Relaxed structures from a DFT study of LaCp3 adsorbed on α-cristobalite SiO2(101) with 4.9 single silanols per nm²

They can include metastable forms and reference structures, such as a clean host or a free molecule. Learned potentials proposed many of the starting structures, and made any amorphous part.

A slab (C15H31LaO64Si32), relaxed in r2SCAN+rVV10 with the first 40 atoms held:
143
Lattice="12.8567 0 0 -2.0524 12.6918 0 0 0 29" pbc="T T F"
H 7.08 2.814 5
H 3.353 5.987 5
H -0.375 9.16 5
H 8.755 12.333 5
H 1.73 0.184 5.474
H 10.859 3.357 5.474
H 7.132 6.53 5.474
H 3.405 9.703 5.474
O 5.86 1.102 6.332
O 2.133 4.275 6.332
O 11.262 7.448 6.332
O 7.535 10.621 6.332
Si 6.589 2.542 6.355
Si 2.862 5.715 6.355
Si -0.866 8.888 6.355
Si 8.264 12.061 6.355
Si 2.254 0.294 6.843
O 9.267 0.518 6.773
Si 11.383 3.467 6.843
O 5.539 3.691 6.773
Si 7.656 6.64 6.843
O 1.812 6.864 6.773
Si 3.929 9.813 6.843
O 10.941 10.037 6.773
O 0 2.816 6.898
O 9.129 5.989 6.898
O 5.402 9.162 6.898
O 1.675 12.335 6.898
Si 5.232 0.017 7.345
O 2.383 1.84 7.29
Si 1.505 3.19 7.345
O 11.512 5.013 7.29
Si 10.634 6.363 7.345
O 7.785 8.186 7.29
Si 6.907 9.536 7.345
O 4.058 11.358 7.29
O 7.806 2.577 7.414
O 4.078 5.75 7.414
O 0.351 8.923 7.414
O 9.48 12.096 7.414
Si 9.105 1.722 7.837
O 10.41 2.672 7.866
Si 5.38 4.894 7.856
O 6.681 5.849 7.863
Si 1.645 8.065 7.854
O 2.955 9.013 7.866
Si 10.776 11.238 7.852
O -0.773 12.188 7.864
O 5.263 0.615 8.847
O 1.556 3.793 8.841
O 10.663 7.009 8.822
O 6.961 10.147 8.835
O 8.87 1.141 9.32
O 10.536 10.685 9.347
O 5.214 4.349 9.37
O 1.408 7.508 9.352
O 9.28 5.279 10.217
O 5.517 8.459 10.244
Si 4.622 0.337 10.301
O 0.163 2.084 10.273
Si 0.933 3.507 10.3
Si 10.033 6.713 10.272
Si 6.324 9.862 10.282
O 1.774 11.62 10.273
O -0.102 4.699 10.638
O 5.288 11.059 10.611
O 3.625 1.549 10.668
O 8.985 7.876 10.66
Si 9.427 1.322 10.822
Si 5.707 4.522 10.905
Si 1.921 7.655 10.88
Si 11.062 10.83 10.871
O 10.883 0.647 10.953
O 3.402 7.019 10.995
O -0.327 10.176 10.979
O 7.191 3.924 11.12
O 9.566 2.871 11.25
Si 4.916 7.441 11.348
O 2.036 9.201 11.344
O -1.664 12.374 11.341
O 5.793 0.302 11.426
Si 12.397 1.061 11.364
O 2.091 3.508 11.428
Si 8.747 4.259 11.362
O 5.773 6.074 11.367
O 11.208 6.713 11.379
O 7.469 9.868 11.417
Si 1.186 10.576 11.375
Si 5.111 12.204 11.73
O 8.38 0.563 11.793
Si 3.43 2.684 11.815
O 4.693 3.695 11.846
Si -0.348 5.834 11.765
O 0.927 6.826 11.85
Si 8.795 9.013 11.803
O 10.043 10.035 11.836
O 12.476 1.83 12.789
O 8.97 4.932 12.83
O 5.029 8.264 12.754
O 1.33 11.201 12.864
H 0.984 12.086 13.028
H 9.886 4.962 13.143
O -0.722 5.12 13.18
H 4.936 10.518 13.196
O 5.087 11.476 13.203
H 8.237 11.975 13.158
O 3.232 1.973 13.251
H -0.357 4.238 13.329
H 8.59 7.381 13.311
O 8.612 8.342 13.264
H 6.26 1.731 13.449
H 11.97 1.44 13.522
H 4.934 7.805 13.594
H 9.704 1.823 13.88
H 3.949 2.001 13.902
C 8.291 12.385 14.157
C 10.052 1.033 14.532
C 6.225 1.622 14.525
H 3.826 9.518 14.85
H 4.654 0.056 14.851
H 6.503 8.986 14.934
H 7.779 3.06 15.189
C 5.361 0.765 15.263
C 8.645 11.674 15.318
C 7.03 2.324 15.443
H 8.924 10.63 15.353
La 5.83 12.252 15.591
C 5.899 9.431 15.716
C 4.51 9.723 15.664
C 10.226 1.135 15.931
C 8.562 12.559 16.416
H 10.084 2.027 16.524
C 5.641 0.951 16.632
C 6.684 1.898 16.743
C 4.143 10.327 16.881
C 6.377 9.851 16.974
H 3.149 10.654 17.146
H 7.393 9.759 17.326
H 8.787 12.316 17.445
H 5.148 0.454 17.454
H 7.109 2.268 17.666
C 5.299 10.421 17.688
H 5.342 10.819 18.693

A slab (C15H31LaO64Si32), relaxed in r2SCAN+rVV10 with the first 40 atoms held:
143
Lattice="12.8567 0 0 -2.0524 12.6918 0 0 0 29" pbc="T T F"
H 7.08 2.814 5
H 3.353 5.987 5
H -0.375 9.16 5
H 8.755 12.333 5
H 1.73 0.184 5.474
H 10.859 3.357 5.474
H 7.132 6.53 5.474
H 3.405 9.703 5.474
O 5.86 1.102 6.332
O 2.133 4.275 6.332
O 11.262 7.448 6.332
O 7.535 10.621 6.332
Si 6.589 2.542 6.355
Si 2.862 5.715 6.355
Si -0.866 8.888 6.355
Si 8.264 12.061 6.355
Si 2.254 0.294 6.843
O 9.267 0.518 6.773
Si 11.383 3.467 6.843
O 5.539 3.691 6.773
Si 7.656 6.64 6.843
O 1.812 6.864 6.773
Si 3.929 9.813 6.843
O 10.941 10.037 6.773
O 0 2.816 6.898
O 9.129 5.989 6.898
O 5.402 9.162 6.898
O 1.675 12.335 6.898
Si 5.232 0.017 7.345
O 2.383 1.84 7.29
Si 1.505 3.19 7.345
O 11.512 5.013 7.29
Si 10.634 6.363 7.345
O 7.785 8.186 7.29
Si 6.907 9.536 7.345
O 4.058 11.358 7.29
O 7.806 2.577 7.414
O 4.078 5.75 7.414
O 0.351 8.923 7.414
O 9.48 12.096 7.414
Si 9.104 1.722 7.836
O 10.409 2.672 7.867
Si 5.38 4.893 7.854
O 6.681 5.85 7.862
Si 1.649 8.066 7.858
O 2.955 9.018 7.864
Si 10.775 11.238 7.854
O -0.773 12.187 7.865
O 5.259 0.617 8.846
O 1.546 3.795 8.84
O 10.662 7.004 8.825
O 6.944 10.178 8.823
O 8.867 1.129 9.314
O 5.221 4.328 9.36
O 1.45 7.517 9.366
O 10.527 10.685 9.351
O 9.266 5.287 10.23
O 5.518 8.458 10.197
Si 4.602 0.359 10.296
O 0.152 2.094 10.28
Si 0.92 3.519 10.3
Si 10.025 6.717 10.273
Si 6.285 9.879 10.258
O 1.732 11.654 10.273
O -0.111 4.718 10.634
O 8.981 7.891 10.646
O 5.239 11.058 10.616
O 3.621 1.587 10.651
Si 9.418 1.312 10.816
Si 5.715 4.523 10.893
Si 1.935 7.689 10.905
Si 11.043 10.83 10.878
O 10.875 0.642 10.958
O -0.347 10.178 10.997
O 7.19 3.91 11.132
O 3.421 7.089 11.089
O 9.564 2.863 11.232
O 5.809 6.084 11.297
O -1.682 12.374 11.347
O 5.768 0.315 11.426
Si 12.386 1.067 11.368
O 2.078 3.533 11.426
Si 8.746 4.25 11.367
O 11.195 6.728 11.388
Si 4.963 7.456 11.354
O 2.024 9.241 11.352
O 7.44 9.902 11.387
Si 1.162 10.607 11.382
Si 5.083 12.211 11.732
O 8.367 0.553 11.783
Si 3.423 2.714 11.807
O 4.682 3.729 11.841
Si -0.35 5.855 11.762
O 0.92 6.851 11.845
Si 8.75 9.034 11.77
O 10.021 10.025 11.843
O 12.47 1.837 12.792
O 8.995 4.897 12.842
O 5.132 8.202 12.795
O 1.306 11.242 12.866
H 0.976 12.135 13.022
H 9.917 4.901 13.142
O 3.226 1.988 13.235
O -0.722 5.143 13.18
H 6.011 8.173 13.196
O 8.388 8.353 13.204
O 5.064 11.513 13.22
H 8.242 11.999 13.21
H 4.756 10.597 13.27
H 6.278 1.808 13.403
H -0.322 4.283 13.354
H 8.773 7.493 13.402
H 11.948 1.463 13.523
H 9.676 1.873 13.808
H 3.935 2.03 13.895
C 8.287 12.457 14.189
C 10.03 1.119 14.497
C 6.225 1.712 14.479
H 4.661 0.137 14.797
H 4.136 9.324 14.943
C 5.352 0.859 15.213
H 7.754 3.169 15.152
C 7.006 2.431 15.402
H 6.773 9.056 15.444
C 8.642 11.809 15.387
H 8.931 10.772 15.48
La 5.815 12.366 15.603
C 4.672 9.738 15.787
C 10.195 1.291 15.89
C 6.052 9.574 16.061
C 10.595 0.053 16.438
H 10.039 2.209 16.438
C 5.603 1.067 16.584
C 6.638 2.02 16.701
C 4.096 10.459 16.851
H 3.055 10.732 16.936
C 6.321 10.187 17.302
H 5.1 0.574 17.403
H 8.767 12.558 17.479
H 7.043 2.406 17.627
H 7.281 10.222 17.797
C 5.116 10.747 17.786
H 4.989 11.27 18.724

A slab (C15H31LaO64Si32), relaxed in r2SCAN+rVV10 with the first 40 atoms held:
143
Lattice="12.8567 0 0 -2.0524 12.6918 0 0 0 29" pbc="T T F"
H 7.08 2.814 5
H 3.353 5.987 5
H -0.375 9.16 5
H 8.755 12.333 5
H 1.73 0.184 5.474
H 10.859 3.357 5.474
H 7.132 6.53 5.474
H 3.405 9.703 5.474
O 5.86 1.102 6.332
O 2.133 4.275 6.332
O 11.262 7.448 6.332
O 7.535 10.621 6.332
Si 6.589 2.542 6.355
Si 2.862 5.715 6.355
Si -0.866 8.888 6.355
Si 8.264 12.061 6.355
Si 2.254 0.294 6.843
O 9.267 0.518 6.773
Si 11.383 3.467 6.843
O 5.539 3.691 6.773
Si 7.656 6.64 6.843
O 1.812 6.864 6.773
Si 3.929 9.813 6.843
O 10.941 10.037 6.773
O 0 2.816 6.898
O 9.129 5.989 6.898
O 5.402 9.162 6.898
O 1.675 12.335 6.898
Si 5.232 0.017 7.345
O 2.383 1.84 7.29
Si 1.505 3.19 7.345
O 11.512 5.013 7.29
Si 10.634 6.363 7.345
O 7.785 8.186 7.29
Si 6.907 9.536 7.345
O 4.058 11.358 7.29
O 7.806 2.577 7.414
O 4.078 5.75 7.414
O 0.351 8.923 7.414
O 9.48 12.096 7.414
Si 9.104 1.721 7.836
O 10.409 2.672 7.867
Si 5.38 4.893 7.855
O 6.681 5.849 7.862
Si 1.649 8.066 7.858
O 2.955 9.018 7.864
Si 10.775 11.238 7.854
O -0.773 12.186 7.865
O 5.261 0.615 8.846
O 1.547 3.794 8.841
O 10.663 7.003 8.825
O 6.946 10.178 8.822
O 8.866 1.13 9.315
O 10.527 10.684 9.35
O 5.22 4.329 9.361
O 1.448 7.517 9.365
O 9.27 5.282 10.231
O 5.52 8.453 10.191
Si 4.604 0.355 10.296
O 0.153 2.091 10.281
Si 0.922 3.516 10.302
Si 10.027 6.714 10.274
Si 6.287 9.876 10.255
O 1.733 11.651 10.272
O -0.108 4.715 10.636
O 8.981 7.886 10.646
O 5.238 11.053 10.611
O 3.623 1.583 10.652
Si 9.418 1.309 10.817
Si 5.715 4.522 10.893
Si 1.935 7.688 10.904
Si 11.043 10.828 10.878
O 10.875 0.64 10.956
O -0.347 10.176 10.996
O 7.19 3.91 11.13
O 3.421 7.088 11.084
O 9.562 2.859 11.237
O 5.808 6.083 11.301
O -1.683 12.371 11.348
O 5.769 0.309 11.428
Si 12.386 1.065 11.369
O 2.08 3.527 11.429
Si 8.746 4.247 11.368
O 11.197 6.725 11.388
Si 4.963 7.455 11.35
O 2.024 9.24 11.353
O 7.44 9.897 11.387
Si 1.162 10.606 11.382
Si 5.083 12.204 11.731
O 8.367 0.546 11.782
Si 3.426 2.709 11.809
O 4.684 3.726 11.842
Si -0.348 5.853 11.764
O 0.921 6.85 11.846
Si 8.75 9.029 11.769
O 10.021 10.021 11.841
O 12.469 1.833 12.792
O 8.993 4.897 12.842
O 5.13 8.208 12.788
O 1.303 11.242 12.865
H 0.979 12.137 13.02
H 9.914 4.898 13.145
O 3.234 1.981 13.237
O -0.72 5.143 13.182
H 6.006 8.168 13.196
O 8.389 8.348 13.204
O 5.066 11.496 13.214
H 8.242 11.99 13.19
H 4.776 10.573 13.254
H 6.278 1.782 13.424
H -0.318 4.284 13.358
H 8.774 7.487 13.399
H 11.948 1.456 13.523
H 9.674 1.856 13.819
H 3.944 2.02 13.895
C 8.291 12.437 14.173
C 10.033 1.095 14.499
C 6.228 1.676 14.499
H 4.665 0.098 14.809
H 4.097 9.319 14.945
C 5.359 0.816 15.228
H 7.76 3.128 15.179
H 6.75 9.013 15.349
C 7.013 2.387 15.425
H 8.947 10.739 15.44
C 8.655 11.776 15.361
La 5.828 12.324 15.601
C 4.666 9.707 15.779
C 10.207 1.251 15.892
C 6.053 9.524 16.001
C 10.612 0.008 16.424
H 10.052 2.163 16.451
C 5.616 1.011 16.6
C 6.651 1.964 16.722
C 4.136 10.411 16.877
H 3.102 10.691 17.006
C 6.373 10.108 17.244
H 5.117 0.511 17.417
H 8.79 12.501 17.461
H 7.06 2.34 17.65
H 7.349 10.123 17.704
C 5.192 10.67 17.781
H 5.104 11.175 18.733

A slab (H16O64Si32), relaxed in r2SCAN+rVV10 with the first 40 atoms held:
112
Lattice="12.8567 0 0 -2.0524 12.6918 0 0 0 25" pbc="T T F"
H 7.08 2.814 5
H 3.353 5.987 5
H -0.375 9.16 5
H 8.755 12.333 5
H 1.73 0.184 5.474
H 10.859 3.357 5.474
H 7.132 6.53 5.474
H 3.405 9.703 5.474
O 5.86 1.102 6.332
O 2.133 4.275 6.332
O 11.262 7.448 6.332
O 7.535 10.621 6.332
Si 6.589 2.542 6.355
Si 2.862 5.715 6.355
Si -0.866 8.888 6.355
Si 8.264 12.061 6.355
Si 2.254 0.294 6.843
O 9.267 0.518 6.773
Si 11.383 3.467 6.843
O 5.539 3.691 6.773
Si 7.656 6.64 6.843
O 1.812 6.864 6.773
Si 3.929 9.813 6.843
O 10.941 10.037 6.773
O 0 2.816 6.898
O 9.129 5.989 6.898
O 5.402 9.162 6.898
O 1.675 12.335 6.898
Si 5.232 0.017 7.345
O 2.383 1.84 7.29
Si 1.505 3.19 7.345
O 11.512 5.013 7.29
Si 10.634 6.363 7.345
O 7.785 8.186 7.29
Si 6.907 9.536 7.345
O 4.058 11.358 7.29
O 7.806 2.577 7.414
O 4.078 5.75 7.414
O 0.351 8.923 7.414
O 9.48 12.096 7.414
Si 9.102 1.719 7.845
Si 5.38 4.893 7.85
O 10.41 2.67 7.865
O 6.68 5.849 7.863
Si 1.649 8.065 7.856
O 2.953 9.019 7.864
Si 10.777 11.238 7.852
O -0.774 12.191 7.865
O 5.262 0.641 8.831
O 1.545 3.796 8.841
O 10.675 7.013 8.819
O 6.915 10.178 8.825
O 8.873 1.143 9.333
O 5.211 4.31 9.347
O 1.451 7.503 9.359
O 10.552 10.684 9.353
O 9.262 5.306 10.209
Si 4.62 0.392 10.285
O 0.118 2.13 10.292
Si 0.912 3.542 10.299
Si 10.02 6.736 10.261
O 5.485 8.522 10.267
Si 6.272 9.936 10.284
O 1.757 11.681 10.277
O 3.602 1.605 10.616
O -0.107 4.748 10.633
O 8.982 7.917 10.614
O 5.265 11.142 10.649
Si 9.408 1.332 10.845
Si 5.72 4.538 10.868
Si 1.946 7.687 10.893
Si 11.062 10.832 10.882
O 10.869 0.659 10.986
O -0.318 10.211 11.028
O 7.19 3.918 11.109
O 3.419 7.064 11.09
O 9.575 2.892 11.233
O 5.821 6.102 11.236
Si 8.743 4.271 11.349
O 2.05 9.245 11.312
O -1.681 12.384 11.345
O 5.777 0.406 11.409
Si 12.383 1.069 11.358
O 2.071 3.542 11.43
O 11.184 6.747 11.383
Si 4.955 7.461 11.377
O 7.459 9.934 11.382
Si 1.207 10.618 11.377
O 8.38 0.594 11.84
Si 3.432 2.732 11.764
O 4.678 3.758 11.832
Si -0.356 5.887 11.758
O 0.912 6.883 11.847
Si 8.754 9.047 11.755
O 10.041 10.025 11.842
Si 5.068 12.274 11.799
O 12.503 1.818 12.804
O 8.968 4.955 12.813
O 5.088 8.089 12.865
O 1.409 11.224 12.869
H 1.219 12.156 13.025
H 9.878 4.938 13.143
O 3.289 1.962 13.194
O -0.717 5.17 13.178
H 5.976 8.268 13.196
O 8.409 8.335 13.176
H -0.327 4.303 13.331
H 8.709 7.429 13.301
O 4.949 11.641 13.28
H 4.243 11.007 13.438
H 12.417 1.279 13.593
H 3.871 2.247 13.9

The free adsorbate (C15H15La), relaxed in r2SCAN+rVV10:
31
C15H15La
La 0.006 0.009 0.03
C 2.761 -0.609 -0.323
C 2.744 0.475 0.579
C 2.314 1.626 -0.125
C 2.055 1.247 -1.457
C 2.323 -0.137 -1.579
H 3.051 -1.623 -0.092
H 3.045 0.441 1.618
H 2.214 2.621 0.284
H 1.72 1.901 -2.251
H 2.243 -0.723 -2.484
C -1.339 2.379 0.795
C -0.952 2.626 -0.539
C -1.698 1.769 -1.375
C -2.564 1.003 -0.557
C -2.342 1.38 0.783
H -0.963 2.892 1.669
H -0.21 3.341 -0.863
H -1.644 1.729 -2.454
H -3.277 0.268 -0.901
H -2.855 0.985 1.648
C -1.214 -2.518 -0.295
C 0.143 -2.805 -0.013
C 0.39 -2.463 1.331
C -0.815 -1.965 1.883
C -1.807 -2.012 0.881
H -1.719 -2.692 -1.236
H 0.86 -3.223 -0.705
H 1.329 -2.572 1.853
H -0.96 -1.641 2.905
H -2.837 -1.707 0.992
